Relaxed structures from a DFT study of an O vacancy near the interface of amorphous Al2O3 on β-Ga2O3(-201)

They can include metastable forms and reference structures, such as a clean host or a free molecule. Learned potentials proposed many of the starting structures, and made any amorphous part.

A periodic cell (Al48Ga60O161, charge -1, net moment 1 μB), relaxed in HSE06:
269
Lattice="10.5862 0 0 0.3246 10.5813 0 0 0 25.3893" pbc="T T T"
Al 0.458 9.941 0.031
Ga 5.955 8.711 0.109
Ga 3.65 6.676 0.207
Ga 9.858 2.256 0.342
Ga 7.822 0.163 0.416
Ga 1.669 4.236 0.457
O 5.429 6.947 0.75
O 3.359 4.874 0.827
O 7.601 9.092 1.008
O 0.961 2.666 1.066
O 0.373 5.507 1.052
O 8.37 6.121 1.116
O 4.757 9.973 1.086
O 9.581 0.478 1.164
O 6.643 1.475 1.248
O 3.876 1.922 1.235
O 6.141 4.076 1.2
O 2.581 7.717 1.247
O 8.736 3.4 1.347
O 10.478 8.503 1.308
O 1.837 10.434 1.313
Ga 6.536 5.921 1.905
Ga 4.297 3.738 2.069
Ga 2.046 1.594 2.235
Ga 8.694 8.071 2.194
Ga 3.206 9.261 2.186
Ga 1.047 7.204 2.273
Ga 5.043 0.793 2.425
Ga 7.249 2.909 2.505
Ga 9.368 4.955 2.463
Ga 10.834 10.122 2.63
O 2.722 3.219 3.126
O 7.101 7.372 3.09
O 9.868 6.723 3.239
O 3.304 0.39 3.293
O 5.478 2.563 3.336
O 7.632 4.656 3.345
O 2.081 6.043 3.396
O 4.266 8.142 3.377
O 1.474 8.846 3.398
O 9.24 9.475 3.438
O 0.605 1.089 3.473
O 10.505 3.925 3.533
O 6.443 10.248 3.484
O 8.318 1.769 3.583
Ga 3.964 6.277 3.794
Ga 5.943 8.517 3.999
Ga 1.645 4.394 4.059
Ga 7.768 0.109 4.166
Ga 9.998 2.273 4.165
Ga 9.754 6.875 5.132
Ga 3.196 0.514 5.165
Ga 5.383 2.635 5.219
Ga 7.571 4.76 5.217
Ga 1.396 8.934 5.248
O 4.908 0.939 5.697
O 7.09 3.066 5.732
O 9.28 5.19 5.705
O 0.851 7.264 5.722
O 3.077 9.422 5.733
O 1.495 4.472 5.922
O 6.423 5.949 5.949
O 3.675 6.585 5.868
O 8.613 8.048 5.948
O 5.87 8.694 5.881
O 7.689 0.253 5.999
O 2.066 1.703 5.973
O 9.874 2.382 6.003
O 4.23 3.82 5.956
O 10.806 10.15 5.986
Ga 4.842 5.388 6.93
Ga 1.931 6.225 6.926
Ga 4.102 8.313 6.909
Ga 0.509 1.121 6.99
Ga 8.109 2.022 7.028
Ga 2.678 3.245 6.981
Ga 10.298 4.142 6.996
Ga 7.056 7.483 6.958
Ga 9.242 9.578 6.986
Ga 6.254 10.469 6.982
O 2.528 7.774 7.947
O 9.318 0.772 8.01
O 6.538 1.446 7.998
O 0.919 2.895 8
O 8.727 3.577 8.008
O 3.102 5.003 7.994
O 0.36 5.663 7.989
O 5.294 7.121 7.979
O 7.462 9.225 7.992
O 4.71 9.875 7.961
O 1.543 0.058 8.232
O 3.723 2.178 8.217
O 5.89 4.321 8.212
O 8.093 6.421 8.22
O 10.273 8.52 8.232
Ga 3.248 0.488 8.764
Ga 5.4 2.648 8.793
Ga 7.571 4.763 8.806
Ga 9.79 6.839 8.794
Ga 1.39 8.948 8.775
Ga 5.18 7.244 9.84
Ga 9.206 0.897 9.866
Ga 0.799 3.033 9.858
Ga 2.986 5.142 9.856
Ga 7.358 9.35 9.855
O 0.312 1.351 10.424
O 2.495 3.462 10.422
O 4.675 5.581 10.445
O 6.866 7.677 10.438
O 9.043 9.8 10.431
O 3.132 0.625 10.634
O 4.02 8.423 10.639
O 1.266 9.078 10.644
O 6.2 10.556 10.631
O 8.051 2.095 10.655
O 5.302 2.764 10.665
O 10.228 4.223 10.653
O 7.478 4.884 10.683
O 1.84 6.322 10.689
O 9.677 6.978 10.671
Ga 1.362 0.268 11.631
Ga 6.487 1.518 11.647
Ga 4.649 9.972 11.626
Ga 3.539 2.402 11.668
Ga 8.672 3.646 11.659
Ga 5.703 4.524 11.713
Ga 0.265 5.754 11.69
Ga 7.897 6.623 11.716
Ga 2.465 7.862 11.667
Ga 10.093 8.725 11.67
O 10.71 10.281 12.639
O 4.738 1.169 12.728
O 1.992 1.799 12.651
O 6.935 3.295 12.749
O 4.133 3.951 12.678
O 6.329 6.061 12.72
O 8.531 8.169 12.676
O 2.882 9.604 12.679
O 9.124 5.411 12.79
O 0.687 7.533 12.799
O 7.518 0.449 12.863
O 9.711 2.581 12.859
O 1.296 4.677 12.88
O 5.68 8.914 12.859
O 3.463 6.843 12.975
Ga 9.222 0.897 13.349
Ga 0.826 2.992 13.393
Ga 7.37 9.348 13.414
Ga 2.97 5.144 13.46
Ga 5.166 7.266 13.468
Al 2.798 9.729 14.441
Al 4.674 1.21 14.523
Al 6.891 3.377 14.537
Al 9.148 5.488 14.604
Al 0.565 7.641 14.602
O 6.299 1.76 15.02
O 4.451 10.156 14.96
O 8.545 3.872 15.1
O 0.193 5.977 15.134
O 1.301 0.234 15.163
O 9.09 0.981 15.195
O 0.742 2.898 15.226
O 5.673 4.522 15.226
O 2.165 8.237 15.169
O 2.883 5.037 15.274
O 8.026 6.67 15.334
O 5.349 7.371 15.321
O 7.271 9.489 15.263
O 3.534 2.303 15.377
O 9.993 8.753 15.412
Al 6.442 6.064 15.919
Al 1.862 1.705 16.012
Al 7.319 0.665 16.111
Al 4.065 3.896 16.111
Al 9.653 2.723 16.214
Al 5.573 9.052 16.168
Al 10.504 10.353 16.177
Al 8.464 8.296 16.429
Al 1.372 5.162 16.451
Al 2.343 8.316 16.966
O 5.653 0.12 17.076
O 0.112 1.367 17.132
O 7.983 2.24 17.093
O 10.499 4.169 17.189
O 8.729 10.2 17.238
O 6.76 8.082 17.346
O 3.953 9.046 17.266
O 2.666 4.192 17.446
O 6.924 5.252 17.403
O 1.513 6.789 17.357
O 1.04 9.452 17.466
O 2.607 1.028 17.553
O 5.099 3.52 17.682
O 9.313 7.197 17.714
Al 4.098 0.137 17.917
Al 6.978 3.408 18.089
Al 1.081 0.423 18.287
Al 8.202 5.956 18.361
Al 3.821 4.126 18.738
Al 0.331 7.429 18.689
Al 7.797 0.558 18.804
Al 10.221 4.117 18.916
O 8.469 4.269 18.977
Al 6.635 8.286 19.112
O 6.626 1.93 19.182
O 10.708 5.754 19.56
O 2.112 7.916 19.634
O 4.367 0.454 19.669
O 4.178 5.572 19.677
O 7.479 6.816 19.724
O 4.929 8.353 19.713
O 7.551 9.648 19.7
O 9.142 0.696 19.885
O 0.459 2.887 19.866
O 10.307 8.592 19.923
O 1.165 0.185 19.958
O 3.486 2.953 20.016
Al 3.616 7.189 20.119
Al 5.216 2.079 20.29
Al 1.933 3.077 20.826
Al 1.232 9.114 20.846
Al 4.413 9.723 20.794
Al 10.521 1.283 20.901
Al 9.059 9.618 20.858
O 5.811 3.731 20.991
Al 0.322 5.827 21.307
Al 5.028 5.309 21.353
Al 7.985 6.505 21.395
O 1.661 4.666 21.677
O 9.233 5.243 21.831
O 4.097 6.878 21.802
O 2.916 9.439 21.766
O 8.644 8.039 21.919
O 10.598 10.248 21.912
O 5.403 1.49 21.987
O 1.562 1.838 21.962
O 0.902 7.326 22.001
O 6.408 6.252 22.08
O 5.547 9.334 22.077
O 9.483 2.212 22.231
O 8.145 10.549 22.316
Al 6.163 0.08 22.745
Al 5.609 3.149 22.783
O 4.286 4.423 22.779
Al 5.484 7.663 22.821
Al 8.884 3.737 22.893
Al 9.261 0.647 23.213
Al 2.642 4.764 23.177
O 7.195 3.714 23.512
Al 3.101 9.429 23.557
Al 1.728 1.731 23.685
Al 0.976 7.384 23.732
Al 8.623 8.305 23.667
O 6.913 7.983 23.984
O 3.053 0.551 24.098
O 2.057 3.417 24.159
O 2.199 6.15 24.204
O 9.862 7.047 24.228
O 4.269 8.184 24.176
O 1.523 8.966 24.251
O 0.231 1.03 24.351
O 5.28 2.438 24.427
O 9.756 4.15 24.385
O 9.419 9.729 24.393
O 6.194 10.516 24.494
O 8.255 1.662 24.658
Al 4.491 0.983 25.15
Al 6.838 2.882 25.174
Al 9.583 5.654 25.273

A periodic cell (Al96Ga120O323, charge +2), relaxed in HSE06:
539
Lattice="10.9108 10.5813 0 -10.2616 10.5813 0 0 0 25.3893" pbc="T T T"
Al 0.801 20.535 0.019
Ga -4.629 8.648 0.101
Ga 5.968 8.734 0.062
Ga 3.645 6.688 0.177
Ga 3.977 17.222 0.22
Ga -0.713 2.276 0.333
Ga -0.412 12.784 0.282
Ga 1.657 4.256 0.392
Ga -2.452 10.666 0.4
Ga 8.169 10.74 0.419
Ga 1.979 14.78 0.454
O -5.159 6.918 0.775
O 5.413 6.999 0.762
O 3.655 15.426 0.842
O 3.324 4.902 0.866
O 0.391 5.537 1.044
O -2.991 9.039 1.036
O 7.605 9.085 1.02
O -1.87 13.86 1.005
O 0.986 2.691 1.071
O -5.804 9.942 1.111
O 4.765 9.977 1.076
O -0.691 11.03 1.149
O 1.214 13.242 1.113
O 0.665 16.051 1.108
O -1.858 16.648 1.117
O -2.204 6.124 1.177
O 9.928 11.058 1.174
O -6.408 12.466 1.194
O 4.181 12.491 1.239
O 6.519 14.591 1.167
O 2.586 7.717 1.256
O -0.092 8.504 1.342
O -8.738 10.432 1.324
O 1.82 10.413 1.339
O -3.658 11.985 1.252
O 6.968 12.007 1.272
O 2.932 18.279 1.295
O 0.218 19.083 1.333
O -1.773 3.39 1.427
O -4.317 14.856 1.557
Ga -3.655 16.591 1.77
Ga -6.032 14.19 1.908
Ga -4.159 5.876 2.025
Ga 0.995 7.128 2.141
Ga 3.243 9.309 2.068
Ga 4.643 14.336 2.082
Ga -1.924 8.007 2.212
Ga -7.353 9.282 2.155
Ga -8.219 12.173 2.22
Ga 2.373 12.185 2.245
Ga -1.552 18.722 2.219
Ga 1.378 17.827 2.282
Ga -5.179 11.326 2.425
Ga 5.389 11.38 2.425
Ga -1.236 4.941 2.505
Ga -3.069 13.501 2.489
Ga 7.581 13.481 2.481
Ga -0.848 15.665 2.547
Ga 0.252 10.087 2.596
Ga 0.585 20.726 2.634
O 2.785 3.242 3.131
O 7.094 7.333 3.086
O 3.046 13.79 3.149
O 5.23 15.886 3.121
O -3.491 7.348 3.161
O -0.712 6.716 3.26
O 4.285 8.181 3.339
O -6.95 10.982 3.287
O 3.627 10.964 3.289
O 5.811 13.098 3.339
O -0.393 17.371 3.285
O -2.939 4.632 3.373
O 2.066 6.048 3.377
O -6.308 8.184 3.422
O -4.788 13.07 3.354
O -2.491 15.168 3.372
O 2.368 16.618 3.432
O 1.795 19.439 3.423
O 0.62 1.11 3.482
O 1.572 8.726 3.509
O -1.308 9.447 3.468
O 9.246 9.505 3.462
O -4.114 10.23 3.522
O 6.444 10.215 3.497
O 0.926 11.618 3.499
O -1.934 12.347 3.532
O 0.238 14.48 3.488
O -0.033 3.946 3.562
O 8.644 12.36 3.604
Ga -4.612 8.523 4.037
Ga 5.963 8.489 4.02
Ga 4.089 17.076 3.966
Ga 1.697 4.385 4.078
Ga 1.953 14.94 4.061
Ga -0.584 2.296 4.156
Ga -2.46 10.694 4.16
Ga 8.08 10.714 4.173
Ga -0.273 12.834 4.155
Ga 3.016 7.304 4.286
Ga -0.833 6.892 5.14
Ga -3.039 4.772 5.225
Ga -7.086 11.114 5.153
Ga 3.5 11.086 5.153
Ga -4.9 13.22 5.216
Ga 5.687 13.228 5.203
Ga -2.681 15.343 5.225
Ga -0.513 17.499 5.182
Ga 1.234 9.086 5.331
Ga 1.699 19.556 5.271
O -1.323 5.215 5.712
O 0.885 7.313 5.706
O -7.52 9.442 5.742
O 3.026 9.369 5.689
O -5.389 11.539 5.719
O 5.202 11.527 5.697
O -3.195 13.662 5.733
O 7.385 13.663 5.747
O -0.981 15.806 5.707
O 1.178 17.873 5.736
O 1.502 4.524 5.933
O 3.563 6.71 5.942
O -4.73 8.709 5.91
O 5.827 8.691 5.888
O 4.538 14.423 5.944
O -6.044 14.456 5.924
O 1.801 15.06 5.919
O -3.874 16.54 5.914
O 3.98 17.186 5.865
O -1.684 18.664 5.945
O -0.723 2.407 5.998
O -4.187 5.966 5.955
O -1.972 8.065 5.967
O 0.104 10.267 6.013
O -2.601 10.862 5.997
O 7.988 10.852 6.004
O -8.21 12.319 5.956
O 2.374 12.274 5.979
O -0.406 13.004 5.992
O 0.517 20.764 5.988
Ga 4.848 5.388 6.948
Ga 0.492 1.155 6.989
Ga 2.666 3.275 6.976
Ga -0.313 4.155 6.99
Ga 1.873 6.263 7.046
Ga -3.548 7.493 6.967
Ga 7.026 7.502 6.96
Ga -6.498 8.365 6.955
Ga 4.058 8.372 7.035
Ga -1.422 9.621 7.039
Ga 9.214 9.614 7.001
Ga -4.357 10.499 6.986
Ga 6.238 10.498 6.98
Ga 0.795 11.779 7.037
Ga -2.182 12.631 7.032
Ga 8.411 12.626 7.029
Ga 2.996 13.839 6.969
Ga 0.017 14.747 6.997
Ga 5.164 15.971 6.953
Ga 2.221 16.827 6.965
O 2.832 18.384 7.942
O 0.908 2.93 7.992
O -1.877 3.597 7.999
O 3.103 5.047 7.999
O 0.311 5.692 7.992
O -5.324 7.135 7.98
O 5.259 7.126 7.984
O 2.482 7.821 8.018
O 7.426 9.242 7.99
O -3.147 9.25 8.004
O -5.892 9.91 7.976
O 4.675 9.925 7.958
O -0.978 11.399 8.031
O 9.621 11.378 8.006
O 6.841 12.044 7.994
O -3.747 12.051 7.994
O 1.226 13.501 8.002
O -1.555 14.189 7.99
O 3.412 15.613 7.984
O 0.656 16.268 7.985
O -2.516 6.433 8.215
O -0.329 8.539 8.205
O -8.729 10.659 8.206
O 1.85 10.651 8.198
O -6.548 12.789 8.195
O 4.035 12.782 8.202
O -4.374 14.909 8.202
O 6.207 14.907 8.209
O -2.186 17.014 8.193
O -0.002 19.114 8.206
Ga -3.027 4.774 8.816
Ga -0.838 6.875 8.811
Ga 1.338 9.001 8.824
Ga -7.037 11.108 8.767
Ga 3.534 11.115 8.779
Ga -4.877 13.246 8.806
Ga 5.711 13.241 8.802
Ga -2.7 15.363 8.818
Ga -0.499 17.447 8.798
Ga 1.692 19.56 8.775
Ga 0.786 3.05 9.863
Ga 2.985 5.152 9.886
Ga 5.175 7.249 9.872
Ga -5.416 7.256 9.855
Ga -3.244 9.37 9.881
Ga 7.343 9.369 9.865
Ga -1.076 11.505 9.897
Ga 9.517 11.497 9.873
Ga 1.112 13.631 9.878
Ga 3.305 15.736 9.865
O 0.309 1.359 10.392
O 2.492 3.466 10.396
O 4.681 5.58 10.432
O -3.722 7.685 10.416
O 6.87 7.683 10.41
O -1.544 9.808 10.409
O 9.04 9.807 10.399
O 0.636 11.935 10.398
O 2.819 14.049 10.395
O 4.999 16.165 10.423
O -0.372 4.245 10.632
O -6.581 8.442 10.62
O 4.007 8.439 10.626
O -4.403 10.581 10.619
O 6.181 10.574 10.613
O -7.141 11.224 10.622
O 3.439 11.218 10.629
O -2.233 12.707 10.646
O 8.359 12.698 10.633
O -0.05 14.826 10.632
O 1.579 19.676 10.628
O -3.115 4.897 10.675
O 1.829 6.342 10.675
O -0.918 7 10.667
O 1.247 9.101 10.663
O -4.972 13.36 10.661
O 5.615 13.354 10.658
O -2.791 15.482 10.676
O 2.152 16.924 10.662
O -0.595 17.575 10.656
Ga -5.951 9.988 11.628
Ga 4.639 9.988 11.634
Ga -8.912 10.868 11.63
Ga -1.923 3.661 11.662
Ga 0.255 5.769 11.694
Ga -2.702 6.637 11.724
Ga 2.455 7.875 11.678
Ga -0.509 8.744 11.693
Ga 1.672 10.87 11.654
Ga -3.79 12.118 11.661
Ga 6.803 12.114 11.651
Ga -6.734 12.997 11.675
Ga 3.856 13 11.674
Ga -1.599 14.251 11.67
Ga -4.566 15.116 11.73
Ga 6.02 15.117 11.719
Ga 0.582 16.355 11.687
Ga -2.373 17.22 11.722
Ga 2.778 18.458 11.662
Ga -0.179 19.324 11.668
O 0.105 10.306 12.629
O -8.287 12.4 12.627
O 2.301 12.407 12.63
O 0.434 20.882 12.612
O -4.273 6.079 12.697
O -2.075 8.189 12.659
O -7.714 9.619 12.664
O 2.875 9.616 12.674
O -5.534 11.763 12.72
O 5.052 11.758 12.715
O -3.338 13.891 12.746
O 7.251 13.886 12.737
O -6.146 14.551 12.66
O 4.444 14.551 12.656
O -3.945 16.663 12.698
O -1.742 18.77 12.652
O -0.874 2.584 12.829
O -1.469 5.424 12.773
O 0.68 7.544 12.794
O -4.909 8.918 12.831
O 5.682 8.914 12.833
O -2.745 11.035 12.838
O 7.844 11.032 12.833
O -0.55 13.168 12.83
O 1.621 15.266 12.848
O -1.145 16.005 12.774
O 1.005 18.126 12.781
O 1.296 4.681 12.855
O 3.785 17.432 12.947
O 3.463 6.847 12.957
Ga 0.816 3.006 13.396
Ga -3.231 9.364 13.422
Ga 7.363 9.361 13.418
Ga -1.054 11.498 13.361
Ga 9.538 11.49 13.352
Ga 1.14 13.594 13.397
Ga 2.959 5.155 13.469
Ga -5.432 7.281 13.469
Ga 5.159 7.279 13.477
Ga 3.286 15.74 13.458
Al -7.788 9.736 14.435
Al 2.8 9.731 14.446
Al -5.589 11.793 14.528
Al 4.999 11.791 14.524
Al -3.372 13.965 14.548
Al 7.216 13.963 14.539
Al -1.44 5.493 14.601
Al 0.567 7.641 14.613
Al -1.114 16.076 14.602
Al 0.891 18.227 14.6
O -6.132 10.153 14.94
O 4.457 10.152 14.942
O -3.96 12.342 15.003
O 6.628 12.339 14.997
O -2.034 3.872 15.072
O 0.196 5.972 15.118
O -8.959 10.823 15.148
O 1.626 10.826 15.142
O -1.71 14.455 15.076
O 0.522 16.559 15.112
O 0.742 2.902 15.22
O 2.171 8.235 15.163
O -1.174 11.565 15.192
O 9.417 11.561 15.187
O 1.064 13.488 15.218
O -4.59 15.114 15.219
O 5.995 15.112 15.208
O 2.495 18.821 15.153
O 2.88 5.036 15.273
O -2.565 6.677 15.314
O -5.241 7.377 15.31
O 5.349 7.375 15.316
O -3.319 9.495 15.258
O 7.273 9.492 15.256
O 3.206 15.622 15.262
O -2.238 17.258 15.319
O -0.596 8.755 15.402
O -6.73 12.888 15.368
O 3.857 12.89 15.356
O -0.268 19.339 15.399
Al -4.144 6.073 15.917
Al -3.816 16.654 15.928
Al -8.4 12.288 16.014
Al 2.186 12.292 16.003
Al -2.949 11.255 16.118
Al 7.639 11.255 16.115
Al -6.192 14.476 16.113
Al 4.392 14.478 16.1
Al -0.935 2.726 16.209
Al -5.016 9.056 16.168
Al 5.575 9.054 16.168
Al -0.083 10.354 16.174
Al 10.507 10.355 16.173
Al -0.61 13.31 16.214
Al -2.121 8.293 16.425
Al 8.469 8.295 16.426
Al 1.7 15.744 16.447
Al 1.374 5.153 16.453
Al 2.349 8.312 16.968
Al 2.675 18.898 16.956
O 0.118 1.367 17.125
O -4.61 10.708 17.067
O 5.977 10.706 17.058
O 0.441 11.953 17.121
O -2.281 12.835 17.069
O 8.306 12.834 17.061
O -0.087 4.164 17.184
O -1.86 10.201 17.233
O 8.728 10.204 17.237
O 0.237 14.755 17.18
O 1.511 6.784 17.343
O -3.83 8.071 17.331
O 6.763 8.075 17.337
O 3.959 9.046 17.26
O -6.628 9.051 17.259
O 1.843 17.372 17.341
O 2.676 4.186 17.446
O -3.649 5.239 17.382
O 1.049 9.458 17.446
O 2.995 14.77 17.431
O -3.32 15.825 17.396
O 2.939 11.615 17.539
O 1.369 20.032 17.455
O -7.649 11.611 17.554
O -1.272 7.182 17.701
O -5.15 14.092 17.674
O 5.429 14.094 17.666
O -0.94 17.774 17.704
Al -6.157 10.722 17.925
Al 4.426 10.721 17.908
Al -3.274 13.981 18.09
Al 7.306 13.979 18.076
Al -2.373 5.933 18.347
Al -9.176 10.999 18.284
Al 1.416 11.004 18.271
Al -2.039 16.522 18.354
Al 3.836 4.107 18.736
Al 0.331 7.394 18.677
Al 4.151 14.695 18.724
Al 0.665 18.004 18.677
Al -2.462 11.109 18.814
Al 8.124 11.114 18.817
Al -0.364 4.09 18.911
Al -0.026 14.685 18.91
O -2.115 4.248 18.971
O -1.778 14.837 18.979
Al -3.95 8.255 19.102
Al 6.646 8.262 19.107
O -3.619 12.493 19.184
O 6.959 12.493 19.166
O 0.47 16.324 19.547
O 0.122 5.728 19.553
O 2.131 7.89 19.622
O 2.446 18.486 19.632
O 4.203 5.546 19.682
O -3.107 6.783 19.709
O -5.651 8.333 19.711
O 4.945 8.324 19.718
O -3.027 9.611 19.692
O 7.557 9.624 19.709
O -5.876 11.023 19.683
O 4.703 11.017 19.66
O 4.504 16.134 19.674
O -2.764 17.379 19.718
O 0.467 2.864 19.865
O -0.261 8.562 19.906
O 1.507 10.746 19.94
O -1.107 11.238 19.884
O 9.467 11.256 19.9
O 0.798 13.449 19.857
O 0.057 19.156 19.924
O -9.092 10.751 19.955
O -6.749 13.517 20.022
O 3.823 13.517 19.999
Al 3.631 7.161 20.12
Al 3.947 17.751 20.114
Al -5.02 12.642 20.308
Al 5.548 12.642 20.274
Al 1.95 3.049 20.813
Al 1.252 9.091 20.815
Al -1.512 9.566 20.832
Al -6.168 9.699 20.791
Al 4.427 9.702 20.78
Al 2.274 13.641 20.812
Al 1.572 19.68 20.841
Al -0.054 1.264 20.899
Al 9.073 9.594 20.855
Al 0.282 11.832 20.878
O -4.418 14.29 21.005
O 6.137 14.292 20.984
Al 5.056 5.284 21.349
Al 0.333 5.791 21.297
Al 5.35 15.869 21.345
Al 0.686 16.407 21.288
Al -2.598 6.453 21.374
Al -2.25 17.064 21.382
O 1.689 4.642 21.663
O 2.927 9.411 21.75
O 1.995 15.224 21.684
O -1.338 5.202 21.839
O 4.109 6.843 21.812
O -6.487 6.86 21.803
O -7.662 9.429 21.773
O -0.982 15.813 21.822
O -1.92 7.978 21.896
O 0.043 10.205 21.9
O 1.921 12.394 21.946
O -1.595 18.596 21.92
O 0.35 20.81 21.921
O 1.578 1.818 21.96
O 0.916 7.285 21.996
O 5.74 12.05 21.975
O -4.816 12.063 22.024
O 1.252 17.9 22.006
O -4.173 6.222 22.072
O -5.044 9.311 22.087
O 5.546 9.313 22.085
O -3.826 16.812 22.078
O -1.087 2.189 22.248
O -0.731 12.745 22.217
O -2.419 10.466 22.296
O 8.157 10.512 22.341
Al -4.07 10.62 22.733
Al 6.494 10.644 22.735
O 4.338 4.408 22.808
Al -5.096 7.631 22.811
Al 5.502 7.635 22.804
Al -4.585 13.729 22.796
Al 5.936 13.712 22.759
Al -1.284 14.297 22.837
O 4.612 14.983 22.779
Al -1.693 3.713 22.9
Al 2.682 4.755 23.146
Al -0.979 11.155 23.17
Al 9.608 11.206 23.205
Al 2.97 15.315 23.186
O -3.388 3.691 23.503
Al 3.108 9.399 23.529
O -2.956 14.251 23.476
Al -1.953 8.257 23.633
Al -7.454 9.42 23.557
Al 1.76 1.714 23.676
Al 0.973 7.35 23.717
Al 2.071 12.28 23.66
Al 1.32 17.957 23.732
Al -1.619 18.879 23.657
O -3.661 7.95 23.979
O 6.932 7.96 23.987
O 2.091 3.409 24.144
O -7.156 11.13 24.101
O 3.38 11.094 24.1
O 2.206 6.118 24.212
O -0.721 7.004 24.235
O -6.303 8.158 24.194
O 4.275 8.158 24.177
O 2.389 13.958 24.176
O 2.514 16.698 24.232
O -0.381 17.61 24.245
O 1.543 8.922 24.259
O 1.876 19.535 24.274
O 0.258 1.026 24.364
O -0.832 4.116 24.429
O -1.134 9.652 24.383
O 9.434 9.721 24.412
O 0.584 11.574 24.353
O 5.594 12.998 24.411
O -0.428 14.682 24.372
O -4.358 10.483 24.494
O 6.195 10.501 24.493
O -4.847 13.056 24.494
O -1.976 12.067 24.553
O 8.586 12.252 24.693
Al -5.691 11.573 25.127
Al 4.808 11.562 25.138
Al -3.17 13.338 25.079
Al 7.139 13.458 25.147
Al -1.037 5.638 25.296
Al -0.649 16.191 25.252
Al 0.455 9.916 25.378
